Relaxed crystal structures

SmZn4As4 (P-3m1), relaxed in r2SCAN:
{"group": "P-3m1", "cell": {"a": 4.081, "c": 13.551}, "sites": [["Sm", "1a", 0, 0, 0], ["As", "2d", "1/3", "2/3", 0.1318], ["Zn", "2d", "2/3", "1/3", 0.1977], ["As", "2d", "2/3", "1/3", 0.3775], ["Zn", "2d", "1/3", "2/3", 0.4238]]}

Sm2Zn7As7 (R3m), relaxed in r2SCAN:
{"group": "R3m", "cell": {"a": 4.107, "c": 72.116}, "sites": [["Sm", "3a", 0, 0, 0.6909], ["Sm", "3a", 0, 0, 0.3089], ["As", "3a", 0, 0, 0.0004], ["As", "3a", 0, 0, 0.3825], ["As", "3a", 0, 0, 0.096], ["As", "3a", 0, 0, 0.8109], ["As", "3a", 0, 0, 0.5266], ["As", "3a", 0, 0, 0.9054], ["As", "3a", 0, 0, 0.6182], ["Zn", "3a", 0, 0, 0.0612], ["Zn", "3a", 0, 0, 0.4262], ["Zn", "3a", 0, 0, 0.1305], ["Zn", "3a", 0, 0, 0.4932], ["Zn", "3a", 0, 0, 0.8677], ["Zn", "3a", 0, 0, 0.5642], ["Zn", "3a", 0, 0, 0.9391]]}

Sm2Zn7Sb7 (R3m), relaxed in r2SCAN:
{"group": "R3m", "cell": {"a": 4.4, "c": 76.971}, "sites": [["Sm", "3a", 0, 0, 0.6909], ["Sm", "3a", 0, 0, 0.3094], ["Sb", "3a", 0, 0, 0.0005], ["Sb", "3a", 0, 0, 0.3825], ["Sb", "3a", 0, 0, 0.0959], ["Sb", "3a", 0, 0, 0.8108], ["Sb", "3a", 0, 0, 0.5267], ["Sb", "3a", 0, 0, 0.9061], ["Sb", "3a", 0, 0, 0.6186], ["Zn", "3a", 0, 0, 0.0608], ["Zn", "3a", 0, 0, 0.424], ["Zn", "3a", 0, 0, 0.1307], ["Zn", "3a", 0, 0, 0.4929], ["Zn", "3a", 0, 0, 0.8683], ["Zn", "3a", 0, 0, 0.5643], ["Zn", "3a", 0, 0, 0.9402]]}

Sm2Zn6As7 (R-3m), relaxed in r2SCAN:
{"group": "R-3m", "cell": {"a": 4.136, "c": 67.854}, "sites": [["Sm", "6c", 0, 0, 0.6924], ["As", "3a", 0, 0, 0], ["As", "6c", 0, 0, 0.3849], ["As", "6c", 0, 0, 0.1014], ["As", "6c", 0, 0, 0.4826], ["Zn", "6c", 0, 0, 0.0647], ["Zn", "6c", 0, 0, 0.4319], ["Zn", "6c", 0, 0, 0.1393]]}

SmZn3As4 (R3m), relaxed in r2SCAN:
{"group": "R3m", "cell": {"a": 4.14, "c": 74.434}, "sites": [["Sm", "3a", 0, 0, 0.6897], ["Sm", "3a", 0, 0, 0.3094], ["As", "3a", 0, 0, -0.0003], ["As", "3a", 0, 0, 0.3793], ["As", "3a", 0, 0, 0.4106], ["As", "3a", 0, 0, 0.121], ["As", "3a", 0, 0, 0.4985], ["As", "3a", 0, 0, 0.5303], ["As", "3a", 0, 0, 0.9073], ["As", "3a", 0, 0, 0.6194], ["Zn", "3a", 0, 0, 0.0869], ["Zn", "3a", 0, 0, 0.4548], ["Zn", "3a", 0, 0, 0.1558], ["Zn", "3a", 0, 0, 0.8723], ["Zn", "3a", 0, 0, 0.5757], ["Zn", "3a", 0, 0, 0.9406]]}

Sm2Zn5As6 (P3m1), relaxed in r2SCAN:
{"group": "P3m1", "cell": {"a": 4.079, "c": 20.278}, "sites": [["Sm", "1c", "2/3", "1/3", 0.087], ["Sm", "1b", "1/3", "2/3", 0.9127], ["As", "1a", 0, 0, -0.0005], ["As", "1b", "1/3", "2/3", 0.174], ["As", "1a", 0, 0, 0.3368], ["As", "1c", "2/3", "1/3", 0.4964], ["As", "1a", 0, 0, 0.6611], ["As", "1c", "2/3", "1/3", 0.8247], ["Zn", "1a", 0, 0, 0.2183], ["Zn", "1c", "2/3", "1/3", 0.3737], ["Zn", "1a", 0, 0, 0.5302], ["Zn", "1c", "2/3", "1/3", 0.6252], ["Zn", "1a", 0, 0, 0.7815]]}

Sm2Zn6As7 (P3m1), relaxed in r2SCAN:
{"group": "P3m1", "cell": {"a": 4.119, "c": 22.658}, "sites": [["Sm", "1c", "2/3", "1/3", 0.0768], ["Sm", "1b", "1/3", "2/3", 0.9239], ["As", "1a", 0, 0, 0.0039], ["As", "1b", "1/3", "2/3", 0.1613], ["As", "1a", 0, 0, 0.3093], ["As", "1a", 0, 0, 0.4171], ["As", "1c", "2/3", "1/3", 0.5552], ["As", "1a", 0, 0, 0.701], ["As", "1c", "2/3", "1/3", 0.8486], ["Zn", "1a", 0, 0, 0.1925], ["Zn", "1b", "1/3", "2/3", 0.2892], ["Zn", "1c", "2/3", "1/3", 0.4466], ["Zn", "1a", 0, 0, 0.5824], ["Zn", "1c", "2/3", "1/3", 0.6733], ["Zn", "1a", 0, 0, 0.808]]}

Sm2Zn6Sb7 (R-3m), relaxed in r2SCAN:
{"group": "R-3m", "cell": {"a": 4.44, "c": 72.954}, "sites": [["Sm", "6c", 0, 0, 0.692], ["Sb", "3a", 0, 0, 0], ["Sb", "6c", 0, 0, 0.3843], ["Sb", "6c", 0, 0, 0.1004], ["Sb", "6c", 0, 0, 0.481], ["Zn", "6c", 0, 0, 0.0636], ["Zn", "6c", 0, 0, 0.4295], ["Zn", "6c", 0, 0, 0.1389]]}

Li9Sm3Zn4 (P4/mmm), relaxed in r2SCAN:
{"group": "P4/mmm", "cell": {"a": 3.559, "c": 26.963}, "sites": [["Sm", "1a", 0, 0, 0], ["Sm", "2g", 0, 0, 0.1364], ["Zn", "2h", 0.5, 0.5, 0.0678], ["Zn", "2h", 0.5, 0.5, 0.2063], ["Li", "2g", 0, 0, 0.2553], ["Li", "2h", 0.5, 0.5, 0.314], ["Li", "2g", 0, 0, 0.3777], ["Li", "2h", 0.5, 0.5, 0.4381], ["Li", "1b", 0, 0, 0.5]]}

Li9Sm3Zn4 (P4/mmm), relaxed in PBEsol:
{"group": "P4/mmm", "cell": {"a": 3.512, "c": 26.627}, "sites": [["Sm", "1a", 0, 0, 0], ["Sm", "2g", 0, 0, 0.1358], ["Zn", "2h", 0.5, 0.5, 0.0676], ["Zn", "2h", 0.5, 0.5, 0.2053], ["Li", "2g", 0, 0, 0.2551], ["Li", "2h", 0.5, 0.5, 0.314], ["Li", "2g", 0, 0, 0.3773], ["Li", "2h", 0.5, 0.5, 0.4379], ["Li", "1b", 0, 0, 0.5]]}

Li5SmZn2 (P4/mmm), relaxed in r2SCAN:
{"group": "P4/mmm", "cell": {"a": 3.466, "c": 26.717}, "sites": [["Sm", "2h", 0.5, 0.5, 0.0701], ["Zn", "1a", 0, 0, 0], ["Zn", "2g", 0, 0, 0.1434], ["Zn", "1b", 0, 0, 0.5], ["Li", "2h", 0.5, 0.5, 0.1926], ["Li", "2g", 0, 0, 0.2551], ["Li", "2h", 0.5, 0.5, 0.3215], ["Li", "2g", 0, 0, 0.3888], ["Li", "2h", 0.5, 0.5, 0.4494]]}

Li10Sm2Zn3 (I4/mmm), relaxed in r2SCAN:
{"group": "I4/mmm", "cell": {"a": 3.537, "c": 50.597}, "sites": [["Sm", "4e", 0, 0, 0.464], ["Zn", "2a", 0, 0, 0], ["Zn", "4e", 0, 0, 0.0736], ["Li", "4e", 0, 0, 0.4007], ["Li", "4e", 0, 0, 0.131], ["Li", "4e", 0, 0, 0.3342], ["Li", "4e", 0, 0, 0.1996], ["Li", "4e", 0, 0, 0.2668]]}
